Relaxed structures: amorphous SiO2/HfO2 with an oxide layer of 50% Ti and 50% Y

Each slab has the added oxide between SiO2 below and HfO2 above. Learned potentials melted, quenched and relaxed it. DFT then relaxed only its middle, for up to 12 steps.

A slab (Hf24O110Si24Ti4Y4), relaxed in r2SCAN:
166
Lattice="10.5 0 0 0 10.5 0 0 0 29" pbc="T T F"
O 3.506 0.895 5.215
O 6.03 0.002 5.342
O 8.492 1.073 5.443
O 0.724 1.404 5.365
O 3.828 8.836 5.654
Si 4.524 10.298 5.878
Si 2.151 1.126 6.098
Si 9.848 1.529 6.223
O 1.508 7.546 6.215
Si 7.138 0.727 6.288
O 4.62 3.964 6.327
O 7.426 4.479 6.271
O 1.972 4.996 6.424
O 9.909 5.659 6.505
O 9.697 3.078 6.629
Si 2.565 8.672 6.698
O 1.912 10.171 6.82
O 6.497 2.115 6.859
Si 6.124 3.7 6.93
Si 0.924 6.165 6.889
O 2.488 2.455 6.994
Si 3.104 3.962 6.995
Si 8.919 4.444 6.977
O 4.598 0.019 7.516
O 9.974 0.565 7.536
O 7.571 10.186 7.471
O 3.237 8.404 8.173
Si 8.942 10.105 8.354
O 6.092 4.233 8.473
O 3.309 4.565 8.46
O 0.801 6.593 8.459
O 8.658 4.427 8.596
O 9.435 8.549 8.588
Si 4.135 9.627 8.801
Si 7.351 4.231 9.458
Si 10.398 7.53 9.526
O 3.147 0.099 9.692
O 8.484 0.105 9.806
O 5.328 9.246 9.779
Si 3.622 3.746 9.92
O 2.404 2.66 10.106
O 7.541 2.771 10.106
O 4.951 2.805 10.346
O 0.62 8.666 10.522
O 7.038 5.278 10.62
O 9.828 6.48 10.585
Si 2.5 1.142 10.747
O 3.577 4.938 11.007
Si 6.345 2.375 11.113
O 1.031 0.609 11.229
O 4.442 7.397 11.247
Si 7.814 10.18 11.205
Si 5.324 8.745 11.337
O 6.705 0.846 11.489
O 6.969 8.803 11.554
Si 0.31 9.735 11.713
O 3.413 1.325 12.065
Si 4.144 6.037 12.059
O 9.173 9.906 12.082
Si 6.931 5.026 12.234
Y 10.287 5.027 12.176
O 6.569 3.387 12.411
O 4.597 9.591 12.488
O 5.589 5.737 12.706
O 8.267 5.637 12.83
O 9.82 3.11 12.954
Si 4.162 0.481 13.229
O 0.737 9.23 13.208
O 3.118 6.066 13.298
O 5.482 1.21 13.783
O 0.111 6.165 13.922
Y 8.898 7.618 13.855
O 4.166 3.854 14.291
O 3.098 0.298 14.437
Si 9.496 2.471 14.394
Ti 5.799 3.05 14.497
O 6.874 7.688 14.552
O 0.091 1.228 14.685
O 8.011 1.858 14.652
Si 3.503 5.293 14.733
O 6.786 4.549 14.879
Ti 0.505 10.008 14.914
O 9.403 9.268 15.39
O 2.128 5.095 15.544
O 4.667 6.148 15.484
O 9.742 3.604 15.57
Ti 6.51 6.264 15.557
Y 6.928 0.312 15.792
Hf 0.161 5.42 15.822
O 8.863 6.587 15.888
O 5.498 2.286 16.085
O 1.814 9.39 16.147
O 5.063 9.678 16.144
Ti 3.436 10.436 16.241
O 3.288 1.411 17.449
O 0.419 6.83 17.374
O 6.711 6.834 17.373
Hf 8.924 7.997 17.437
O 7.225 1.443 17.641
O 7.3 9.325 17.657
O 0.298 1.615 17.759
O 7.021 4.165 17.824
O 0.327 4.303 17.761
O 3.573 7.022 17.835
Y 8.935 2.909 17.878
O 3.653 4.008 17.924
Hf 5.432 2.924 18.029
O 10.455 9.247 17.987
O 3.527 9.452 17.994
Hf 1.818 8.207 18.136
Hf 5.28 8.204 18.085
Hf 1.862 2.869 18.202
O 8.837 6.739 19.012
Hf 7.267 0.217 19.323
Hf 0.034 0.291 19.348
Hf 7.091 5.549 19.284
Hf 0.112 5.602 19.322
Hf 3.621 5.579 19.31
Hf 3.58 0.383 19.422
O 5.305 1.471 19.39
O 5.406 6.757 19.539
O 8.885 1.474 19.563
O 1.791 6.754 19.586
O 1.94 1.553 19.702
O 5.429 9.448 19.719
O 1.85 4.226 19.787
O 5.38 4.24 19.785
O 8.904 4.316 19.757
O 1.829 9.484 19.789
O 8.816 9.479 19.851
O 0.122 5.383 21.448
O 3.607 5.384 21.448
O 7.111 5.383 21.444
O 0.12 0.134 21.452
O 3.615 0.132 21.456
O 7.119 0.133 21.458
O 3.618 2.856 21.649
O 7.123 2.858 21.646
O 0.115 8.108 21.644
O 3.614 8.108 21.649
O 7.116 8.107 21.641
O 0.121 2.857 21.651
Hf 1.869 3.974 21.937
Hf 5.368 3.973 21.93
Hf 8.872 3.972 21.933
Hf 1.865 9.225 21.937
Hf 5.366 9.225 21.94
Hf 8.867 9.225 21.936
Hf 0.121 1.386 23.04
Hf 3.62 1.387 23.04
Hf 7.121 1.39 23.04
Hf 0.115 6.639 23.033
Hf 3.612 6.635 23.034
Hf 7.114 6.637 23.029
O 1.867 0.094 23.412
O 5.369 0.095 23.413
O 8.874 0.094 23.41
O 1.865 5.345 23.41
O 5.362 5.344 23.399
O 8.865 5.347 23.4
O 1.871 2.537 23.467
O 5.372 2.537 23.459
O 8.87 2.538 23.466
O 1.861 7.787 23.463
O 5.366 7.784 23.462
O 8.862 7.787 23.46

A slab (Hf24O110Si24Ti4Y4), relaxed in r2SCAN:
166
Lattice="10.5 0 0 0 10.5 0 0 0 29" pbc="T T F"
O 4.682 3.587 5.209
O 3.889 1.062 5.293
O 7.399 4.626 5.321
O 5.248 6.187 5.287
O 4.439 8.883 5.383
O 2.062 2.992 5.646
O 0.279 1.008 5.726
Si 5.783 4.693 5.705
Si 3.622 2.554 5.932
O 9.86 3.636 5.897
O 8.658 9.953 5.982
O 9.553 6.292 6.055
Si 5.192 7.603 6.082
Si 4.602 10.347 6.091
Si 0.587 2.57 6.218
Si 8.778 4.847 6.222
O 6.201 0.14 6.258
O 6.732 8.081 6.359
O 0.325 8.695 6.493
Si 10.162 10.208 6.523
Si 7.301 9.563 6.761
Si 10.303 7.266 7.147
O 5.727 4.439 7.297
O 4.367 7.405 7.452
O 3.867 2.398 7.552
O 4.069 10.345 7.636
O 0.714 2.523 7.834
O 8.222 4.952 7.768
O 1.017 6.368 7.763
O 10.142 0.188 8.077
O 9.318 7.638 8.391
O 7.586 9.566 8.364
Si 6.739 4.906 8.455
Si 4.22 1.172 8.578
O 8.893 2.343 8.669
Si 10.347 1.604 8.845
Si 4.479 6.776 8.925
O 5.738 1.019 9.137
O 5.961 6.135 9.148
O 3.137 5.882 9.239
Si 1.506 6.026 9.289
Si 6.947 0.008 9.614
O 6.854 3.731 9.611
O 3.074 1.05 9.686
Si 9.867 7.923 9.935
Si 8.063 2.736 9.99
O 0.877 4.646 9.991
O 4.4 7.965 10.043
O 0.908 7.317 10.078
O 0.366 1.906 10.344
O 9.76 9.434 10.441
O 7.782 1.171 10.529
O 6.482 9.415 10.703
Si 0.209 3.502 10.935
O 8.986 7.011 10.944
O 9.069 3.531 11.022
Si 5.043 8.852 11.216
Si 2.932 0.677 11.264
O 4.173 10.182 11.605
O 1.617 10.466 11.79
O 3.149 2.104 11.978
Y 10.108 0.056 12.163
O 0.836 3.318 12.398
Si 8.955 7.059 12.559
O 5.087 8.22 12.69
Si 2.276 2.874 13.093
O 10.274 6.259 13.139
O 7.566 6.565 13.081
O 9.238 8.642 13.142
O 3.104 4.234 13.364
O 5.176 1.019 13.759
Ti 4.69 9.78 13.981
Y 5.848 6.69 14.275
O 1.993 2.011 14.401
Ti 6.345 2.319 14.434
O 7.833 1.365 14.554
O 3.614 6.511 14.61
O 6.518 4.212 14.678
Si 0.023 5.962 14.729
O 0.232 10.344 14.651
Si 3.005 5.033 14.774
O 5.858 8.926 15.007
Ti 9.676 8.984 14.957
O 3.131 9.692 14.955
O 1.428 5.274 15.123
O 9.33 5.091 15.262
O 0.184 7.473 15.449
Hf 1.855 0.683 15.907
O 3.733 4.193 15.912
O 8.321 9.57 15.951
O 7.139 6.696 16.09
O 5.969 2.006 16.154
Hf 7.706 4.77 16.327
Y 2.574 7.781 16.276
Ti 7.707 0.945 16.513
O 8.321 2.824 16.675
O 4.651 7.656 16.921
Hf 6.679 8.458 17.009
O 3.304 1.406 17.118
O 0.715 1.75 17.207
Hf 4.582 3.019 17.294
O 6.418 10.45 17.399
O 1.78 9.592 17.483
O 6.004 4.559 17.823
O 8.919 0.8 17.977
O 9.046 5.049 17.994
O 2.46 6.468 18.103
Hf 9.476 2.841 18.327
O 8.447 8.245 18.332
O 3.078 3.519 18.619
Hf 1.988 1.828 18.8
Hf 4.48 7.053 18.842
O 6.04 8.276 18.92
O 5.394 2.274 19.025
O 0.694 3.341 19.314
Hf 9.053 6.549 19.335
Y 5.355 10.391 19.392
Hf 2.01 5.009 19.485
Hf 9.053 9.902 19.468
O 8.032 2.991 19.61
Hf 1.76 9.3 19.573
Hf 6.353 3.881 19.726
O 0.013 8.375 19.707
O 3.574 8.509 19.691
O 0.425 0.494 19.865
O 3.228 0.584 19.866
O 7.297 5.83 20.041
O 7.368 0.229 20.119
O 3.895 5.579 20.104
O 0.284 5.857 20.072
O 2.028 4.481 21.692
O 5.526 4.48 21.691
O 9.022 4.482 21.694
O 2.037 9.731 21.688
O 5.538 9.73 21.692
O 9.033 9.732 21.689
O 2.03 1.76 21.882
O 5.531 1.759 21.889
O 9.03 1.763 21.885
O 2.031 7.009 21.886
O 5.533 7.01 21.888
O 9.032 7.01 21.887
Hf 0.28 0.647 22.167
Hf 3.78 0.646 22.172
Hf 7.281 0.646 22.175
Hf 0.28 5.896 22.174
Hf 3.781 5.896 22.172
Hf 7.28 5.895 22.176
Hf 2.027 3.231 23.275
Hf 5.527 3.234 23.277
Hf 9.027 3.232 23.279
Hf 2.034 8.484 23.274
Hf 5.535 8.483 23.278
Hf 9.034 8.483 23.275
O 0.273 4.528 23.648
O 3.776 4.531 23.649
O 0.283 9.779 23.641
O 3.785 9.782 23.649
O 0.28 2.085 23.699
O 3.775 2.088 23.697
O 7.279 2.085 23.703
O 7.271 4.528 23.652
O 0.284 7.337 23.702
O 3.783 7.34 23.697
O 7.285 7.336 23.703
O 7.286 9.779 23.651

A slab (Hf24O110Si24Ti4Y4), relaxed in r2SCAN:
166
Lattice="10.5 0 0 0 10.5 0 0 0 29" pbc="T T F"
O 6.951 3.549 5.149
O 6.337 0.711 5.218
O 4.456 2.57 5.519
O 8.089 6.135 5.474
O 9.718 8.455 5.531
Si 6.037 2.273 5.66
O 7.079 8.586 5.7
O 1.895 8.942 5.683
O 0.237 0.528 5.825
Si 7.242 4.876 6.121
Si 8.378 7.651 6.066
Si 0.393 9.435 6.124
Si 6.135 9.835 6.14
O 2.039 2.406 6.156
O 3.613 6.975 6.21
O 4.548 9.423 6.19
O 5.799 5.492 6.514
Si 3.227 8.515 6.537
O 9.952 2.892 6.646
Si 0.662 1.818 6.731
Si 3.451 2.865 6.775
O 3.433 4.455 7.057
Si 4.321 5.8 7.08
O 6.229 2.314 7.258
O 8.01 4.345 7.465
O 6.647 10.227 7.637
O 8.595 7.397 7.653
O 0.296 9.447 7.737
Si 8.977 3.139 7.929
O 2.76 8.645 8.112
O 3.767 2.085 8.192
Si 6.831 1.205 8.258
O 0.946 1.65 8.342
O 8.358 1.677 8.36
O 4.397 6.359 8.577
Si 1.286 8.733 8.799
O 0.512 7.299 8.976
Si 9.354 7.264 9.128
O 9.747 3.454 9.309
O 5.349 3.991 9.259
Si 4.705 2.52 9.458
O 5.925 1.414 9.619
Si 0.578 2.58 9.608
O 1.688 3.73 9.739
Si 4.944 5.489 9.837
O 8.98 5.949 9.924
O 8.945 8.528 10.139
O 1.509 9.562 10.182
O 3.602 5.252 10.717
O 6.138 6.056 10.686
O 3.759 2.608 10.783
O 0.462 1.642 10.921
Si 2.763 3.905 10.902
Y 7.866 5.165 11.463
Ti 1.107 0.085 11.601
O 7.288 3.005 11.59
Si 8.775 9.047 11.66
O 7.718 10.274 11.718
Ti 6.963 1.393 12.171
O 1.962 4.162 12.291
O 10.162 9.681 12.25
O 5.23 1.037 12.56
O 2.498 0.664 12.69
O 8.305 7.766 12.666
O 3.003 6.723 12.933
O 4.017 9.123 12.864
Si 3.979 0.233 13.216
Si 2.697 5.176 13.311
O 4.204 4.528 13.439
O 6.513 6.108 13.539
O 8.95 4.441 13.628
O 8.042 1.76 13.841
Si 3.139 8.096 13.77
Si 7.515 7.339 14.054
O 1.635 8.627 14.075
Si 8.004 3.335 14.322
Si 5.497 5.017 14.266
O 6.443 3.721 14.479
O 1.78 5.258 14.65
O 6.646 8.534 14.671
O 4.27 0.289 14.823
O 3.878 7.958 15.234
O 8.437 6.753 15.275
Y 10.047 5.302 15.502
O 9.819 9.391 15.457
O 4.91 5.573 15.643
Y 8.798 0.722 15.73
Ti 0.967 8.875 15.774
Hf 5.295 9.412 15.773
O 8.598 3.275 15.874
Ti 3.134 5.74 16.215
O 6.833 0.211 16.314
O 1.765 10.407 16.292
O 1.561 7.084 16.512
O 2.685 4.072 16.73
O 9.025 5.276 17.557
Y 7.514 7.048 17.725
Hf 7.622 3.591 17.829
O 5.669 8.919 17.802
O 8.587 1.557 17.851
O 3.709 6.248 17.879
O 0.623 1.951 18.046
O 8.342 9.078 18.044
O 6.345 5.154 18.073
O 0.553 8.876 18.107
Hf 1.755 0.178 18.231
O 6.14 2.124 18.193
Hf 7.097 0.152 18.38
Hf 1.979 3.454 18.469
O 1.083 5.362 18.454
Hf 1.99 7.306 18.611
O 3.062 9.182 18.644
O 3.148 1.581 18.682
O 8.686 3.621 19.516
O 8.747 7.028 19.537
Hf 9.77 1.822 19.631
O 3.562 3.897 19.588
Hf 9.921 5.369 19.572
Hf 4.862 5.492 19.561
Hf 9.659 8.891 19.615
Hf 4.805 2.183 19.668
Hf 4.698 8.699 19.67
O 5.646 0.147 19.976
O 0.643 0.175 20.044
O 8.521 0.183 19.978
O 6.043 7.194 19.986
O 0.657 3.534 20.137
O 3.467 7.104 20.083
O 0.647 7.235 20.145
O 5.961 3.767 20.213
O 4.763 1.927 21.765
O 10.014 1.927 21.758
O 4.764 5.426 21.765
O 10.014 5.427 21.759
O 4.765 8.926 21.764
O 10.015 8.926 21.76
O 2.042 1.922 21.96
O 7.29 1.922 21.96
O 2.042 5.422 21.958
O 7.29 5.423 21.959
O 2.043 8.922 21.956
O 7.292 8.921 21.96
Hf 0.93 0.172 22.244
Hf 6.179 0.171 22.249
Hf 0.929 3.672 22.243
Hf 6.178 3.672 22.249
Hf 0.929 7.172 22.242
Hf 6.178 7.172 22.249
Hf 3.514 1.92 23.349
Hf 8.767 1.921 23.344
Hf 3.514 5.421 23.349
Hf 8.766 5.421 23.345
Hf 3.514 8.92 23.348
Hf 8.767 8.92 23.346
O 4.81 0.173 23.721
O 10.061 0.175 23.716
O 4.81 3.674 23.723
O 10.061 3.673 23.715
O 4.81 7.175 23.723
O 10.062 7.174 23.717
O 2.369 0.171 23.771
O 7.622 0.171 23.772
O 2.369 3.672 23.771
O 7.621 3.672 23.771
O 2.369 7.171 23.77
O 7.621 7.171 23.773

A slab (Hf24O110Si24Ti4Y4), relaxed in r2SCAN:
166
Lattice="10.5 0 0 0 10.5 0 0 0 29" pbc="T T F"
O 7.549 8.555 5.275
O 10.416 8.448 5.411
O 9.002 6.321 5.456
O 5.518 10.246 5.619
O 6.22 2.295 5.806
Si 8.935 7.883 5.816
O 3.552 1.296 5.916
O 8.865 1.651 5.999
O 2.268 9.375 6.028
O 0.997 1.225 6.144
O 2.024 6.709 6.068
O 0.493 4.634 6.214
Si 5.123 1.172 6.296
O 8.237 4.099 6.266
Si 1.264 8.144 6.315
Si 6.49 9.203 6.353
Si 7.66 2.62 6.518
Si 9.44 5.14 6.484
Si 2.34 0.419 6.55
Si 1.809 5.321 6.935
Si 10.136 1.412 6.969
O 3.163 4.462 7.237
O 5.609 8.139 7.209
O 8.773 8.165 7.424
O 7.305 10.165 7.402
O 9.89 0.076 7.848
O 5.156 1.197 7.934
O 0.75 8.021 7.864
O 10.246 2.674 7.998
O 9.471 5.821 7.962
O 7.465 2.416 8.122
Si 8.641 9.618 8.126
O 2.434 0.303 8.16
O 1.423 5.681 8.488
O 5.323 3.706 8.634
Si 4.047 4.688 8.629
O 4.529 6.225 8.64
Si 0.167 6.698 8.66
Si 5.025 7.752 8.685
Si 6.013 2.256 8.831
O 3.753 8.69 9.101
Si 2.958 10.059 9.517
Si 10.351 2.578 9.603
O 6.281 7.802 9.653
O 8.421 9.43 9.736
O 1.446 2.645 9.936
O 3.371 4.362 10.087
O 9.741 3.974 10.219
O 10.247 7.172 10.168
O 4.069 0.474 10.322
O 9.71 1.325 10.296
O 6.419 2.036 10.386
O 1.71 9.749 10.444
Si 7.178 8.72 10.574
Si 2.32 3.514 10.957
O 6.312 9.815 11.309
Y 10.385 10.118 11.311
O 7.96 7.689 11.515
Si 9.459 7.126 11.597
Si 4.869 0.029 11.67
Si 10.194 4.328 11.712
O 1.324 4.648 11.736
Si 6.655 2.181 12.009
O 2.797 2.58 12.167
O 9.421 5.649 12.195
O 3.97 9.452 12.421
O 6.754 3.718 12.509
O 5.366 1.314 12.565
O 7.973 1.423 12.632
O 9.895 3.207 12.78
O 10.132 8.029 12.762
O 10.438 0.62 13.165
Si 9.379 1.775 13.415
O 2.336 7.558 13.553
Ti 2.916 2.358 14.021
Y 2.367 5.455 13.974
Ti 3.178 9.003 14.042
O 4.02 3.821 14.123
Ti 7.079 4.436 14.226
O 3.304 0.599 14.334
O 7.735 7.499 14.493
O 1.447 3.321 14.644
Hf 9.646 7.33 14.674
O 8.745 5.116 14.755
O 4.886 8.656 14.818
O 5.915 5.684 14.933
O 9.22 2.238 14.958
O 6.499 3.152 15.268
O 0.57 5.896 15.309
Ti 6.23 7.622 15.504
Hf 10.168 3.919 15.586
O 3.401 5.735 15.8
O 9.537 8.889 15.879
O 2.532 9.174 15.859
Y 4.838 0.191 15.953
Hf 4.74 4.232 16.029
O 3.661 2.357 16.29
O 6.972 9.405 16.266
Si 8.451 9.521 16.95
O 8.997 3.801 17.242
O 5.893 7.204 17.244
O 0.964 3.951 17.423
O 8.832 0.567 17.506
O 6.109 1.113 17.468
Y 2.054 6.004 17.453
O 6.154 3.948 17.614
O 0.716 7.706 17.626
O 1.262 0.755 17.686
Hf 2.071 9.266 17.723
Hf 7.595 2.45 17.789
Hf 2.394 2.497 17.878
O 3.555 4.417 18.004
O 3.878 10.277 17.959
O 8.656 8.7 18.362
O 3.279 7.691 18.494
Hf 5.181 7.626 19.015
Hf 10.272 0.792 19.108
Hf 10.056 4.2 19.091
O 8.94 5.823 19.099
Hf 5.153 0.68 19.179
Hf 5.041 4.012 19.243
Hf 9.999 7.477 19.192
O 3.782 2.231 19.287
O 8.942 2.396 19.333
O 0.975 2.415 19.612
O 0.959 5.783 19.592
O 6.005 9.37 19.647
O 0.743 9.463 19.594
O 6.347 2.392 19.66
O 5.806 5.853 19.694
O 4.964 0.625 21.302
O 10.214 0.624 21.294
O 4.959 4.128 21.304
O 10.211 4.132 21.294
O 4.96 7.625 21.304
O 10.211 7.624 21.294
O 2.241 0.62 21.493
O 7.489 0.623 21.495
O 2.239 4.12 21.496
O 7.486 4.124 21.499
O 2.239 7.62 21.498
O 7.488 7.623 21.5
Hf 1.129 2.369 21.778
Hf 6.376 2.372 21.788
Hf 1.125 5.87 21.781
Hf 6.374 5.874 21.789
Hf 1.128 9.369 21.779
Hf 6.377 9.373 21.787
Hf 3.711 0.619 22.885
Hf 8.965 0.621 22.88
Hf 3.709 4.119 22.888
Hf 8.963 4.123 22.882
Hf 3.711 7.619 22.888
Hf 8.965 7.621 22.883
O 10.259 2.375 23.248
O 2.564 2.368 23.309
O 5.007 2.373 23.259
O 7.819 2.372 23.309
O 2.563 5.868 23.311
O 5.004 5.874 23.262
O 7.817 5.873 23.312
O 10.257 5.875 23.255
O 2.564 9.371 23.31
O 5.006 9.372 23.259
O 7.818 9.374 23.31
O 10.259 9.371 23.25

A slab (Hf24O110Si24Ti4Y4), relaxed in r2SCAN:
166
Lattice="10.5 0 0 0 10.5 0 0 0 29" pbc="T T F"
O 5.884 4.93 5.217
O 6.747 2.186 5.303
O 7.482 9.965 5.37
O 4.007 6.961 5.502
O 6.456 7.503 5.515
O 4.28 2.982 5.666
O 2.08 8.963 5.71
O 2.395 1.121 5.785
O 1.597 6.34 5.839
Si 5.82 3.424 5.873
O 1.711 3.65 5.869
Si 5.43 6.338 5.945
Si 7.099 0.85 6.17
Si 2.645 7.499 6.191
O 8.898 7.745 6.228
Si 7.484 8.54 6.181
Si 2.865 2.581 6.306
O 9.919 5.189 6.289
Si 1.023 4.974 6.48
Si 1.762 10.338 6.54
O 0.201 0.15 6.869
O 5.765 0.5 7.069
Si 9.241 6.435 7.118
O 8.332 1.097 7.19
O 6.34 3.605 7.414
O 5.428 6.012 7.56
O 7.07 8.876 7.729
O 7.943 5.783 7.809
O 2.886 7.628 7.796
O 3.097 2.569 7.906
Si 9.657 0.679 8
O 2.472 10.2 7.984
O 1.308 4.886 8.082
Si 6.574 5.019 8.197
O 10.321 6.966 8.239
Si 6.027 9.979 8.32
Si 3.154 8.936 8.718
O 10.076 2.051 8.794
O 4.735 9.194 8.848
Si 0.481 5.786 9.116
O 9.528 10.093 9.218
O 6.559 0.361 9.526
Si 3.001 2.722 9.527
O 9.888 4.668 9.531
O 6.614 4.925 9.791
Si 10.414 3.164 9.872
O 3.688 4.091 10.059
O 2.501 8.558 10.13
O 1.499 2.899 10.166
O 3.635 1.434 10.306
O 1.401 6.228 10.315
O 7.21 2.606 10.69
Si 6.931 1.034 10.935
Si 9.627 10.077 10.881
Si 2.41 7.251 11.055
Si 6.796 4.095 11.178
O 3.782 6.427 11.316
O 8.198 0.178 11.435
O 0.331 0.454 11.428
O 9.849 3.158 11.391
Si 3.915 4.792 11.523
O 9.741 8.515 11.451
Si 4.067 0.801 11.768
O 5.392 4.298 11.941
O 3.986 9.684 11.852
O 5.68 1.035 11.966
O 7.899 4.589 12.249
O 10.01 5.962 12.245
O 1.609 7.605 12.435
Si 9.498 4.423 12.504
Si 10.45 7.499 12.518
Y 0.94 2.072 12.668
O 2.897 4.386 12.736
O 3.127 1.475 12.925
Ti 4.853 8.991 13.347
O 6.444 8.102 13.546
O 10.264 3.721 13.701
O 8.782 0.342 14.123
O 10.233 7.929 14.063
O 3.889 7.782 14.234
O 4.64 10.412 14.421
O 1.032 0.902 14.567
Ti 3.379 4.503 14.605
O 5.042 4.877 14.638
Y 8.191 8.772 14.661
Hf 3.017 0.922 15.079
Y 1.84 7.824 15.182
Ti 9.825 0.798 15.409
Y 5.674 6.806 15.368
O 3.077 2.918 15.532
O 2.683 5.842 15.665
O 7.858 6.683 15.827
O 6.221 9.202 16.036
O 2.811 9.58 15.969
O 9.216 2.249 16.285
O 9.365 9.724 16.372
Ti 4.618 9.614 16.703
O 4.353 1.026 16.839
O 4.458 7.524 17.247
O 1.724 1.265 17.409
O 1.63 7.546 17.437
O 7.029 4.326 17.611
O 4.358 4.434 17.581
Hf 3.226 2.66 17.702
O 1.845 4.274 17.72
Hf 8.148 6.127 17.718
Hf 3.021 6.026 17.838
O 7.482 0.856 17.921
O 7.031 7.849 17.939
Hf 8.415 2.805 17.966
Hf 8.356 9.42 18.105
O 9.515 4.68 18.209
O 9.462 7.523 18.42
O 4.854 9.694 18.657
O 10.005 2.365 19.144
Hf 0.746 8.033 19.148
O 10.03 9.87 19.079
Hf 0.926 0.838 19.159
Hf 5.947 0.869 19.224
O 4.673 2.455 19.157
Hf 0.627 4.16 19.236
Hf 5.688 4.362 19.167
Hf 5.571 7.8 19.221
O 4.42 6.125 19.44
O 7.033 6.021 19.625
O 1.632 6.105 19.61
O 2.032 2.597 19.684
O 7.133 2.694 19.7
O 1.974 9.608 19.692
O 7.117 9.615 19.781
O 0.71 0.866 21.334
O 5.961 0.864 21.336
O 0.706 4.354 21.344
O 5.957 4.353 21.338
O 0.708 7.852 21.333
O 5.96 7.854 21.331
O 3.235 0.857 21.525
O 8.485 0.86 21.532
O 3.231 4.353 21.538
O 8.482 4.357 21.541
O 3.231 7.85 21.522
O 8.482 7.858 21.529
Hf 2.115 2.604 21.824
Hf 7.367 2.607 21.826
Hf 2.114 6.101 21.823
Hf 7.367 6.106 21.82
Hf 2.119 9.604 21.811
Hf 7.369 9.608 21.819
Hf 4.701 0.853 22.915
Hf 9.954 0.857 22.919
Hf 4.702 4.351 22.921
Hf 9.95 4.356 22.927
Hf 4.699 7.851 22.91
Hf 9.951 7.857 22.916
O 0.743 2.603 23.298
O 3.551 2.599 23.35
O 5.991 2.605 23.295
O 0.741 6.108 23.295
O 3.552 6.106 23.347
O 5.99 6.105 23.287
O 8.801 6.112 23.349
O 0.742 9.608 23.278
O 3.552 9.601 23.336
O 5.99 9.605 23.283
O 8.803 9.607 23.347
O 8.803 2.606 23.354
